Relaxed crystal structures

RbZn4P3 (P4/mmm), relaxed in PBE:
{"group": "P4/mmm", "cell": {"a": 4.075, "c": 10.236}, "sites": [["Rb", "1a", 0, 0, 0], ["Zn", "4i", 0, 0.5, 0.3447], ["P", "1b", 0, 0, 0.5], ["P", "2h", 0.5, 0.5, 0.2175]]}

NdZn3P3 (P63/mmc), relaxed in PBE:
{"group": "P6_3/mmc", "cell": {"a": 4.046, "c": 20.105}, "sites": [["Nd", "2a", 0, 0, 0], ["Zn", "4f", "1/3", "2/3", 0.1295], ["Zn", "2d", "1/3", "2/3", 0.75], ["P", "4f", "1/3", "2/3", 0.5878], ["P", "2c", "1/3", "2/3", 0.25]]}

Sr2ZnP2 (Cmc21), relaxed in PBE:
{"group": "Cmc2_1", "cell": {"a": 4.217, "b": 16.215, "c": 7.477}, "sites": [["Sr", "4a", 0, 0.2939, 0.53], ["Sr", "4a", 0, 0.465, 0.1964], ["Zn", "4a", 0, 0.0953, 0.3389], ["P", "4a", 0, 0.0618, -0.0043], ["P", "4a", 0, 0.3342, 0.9203]]}
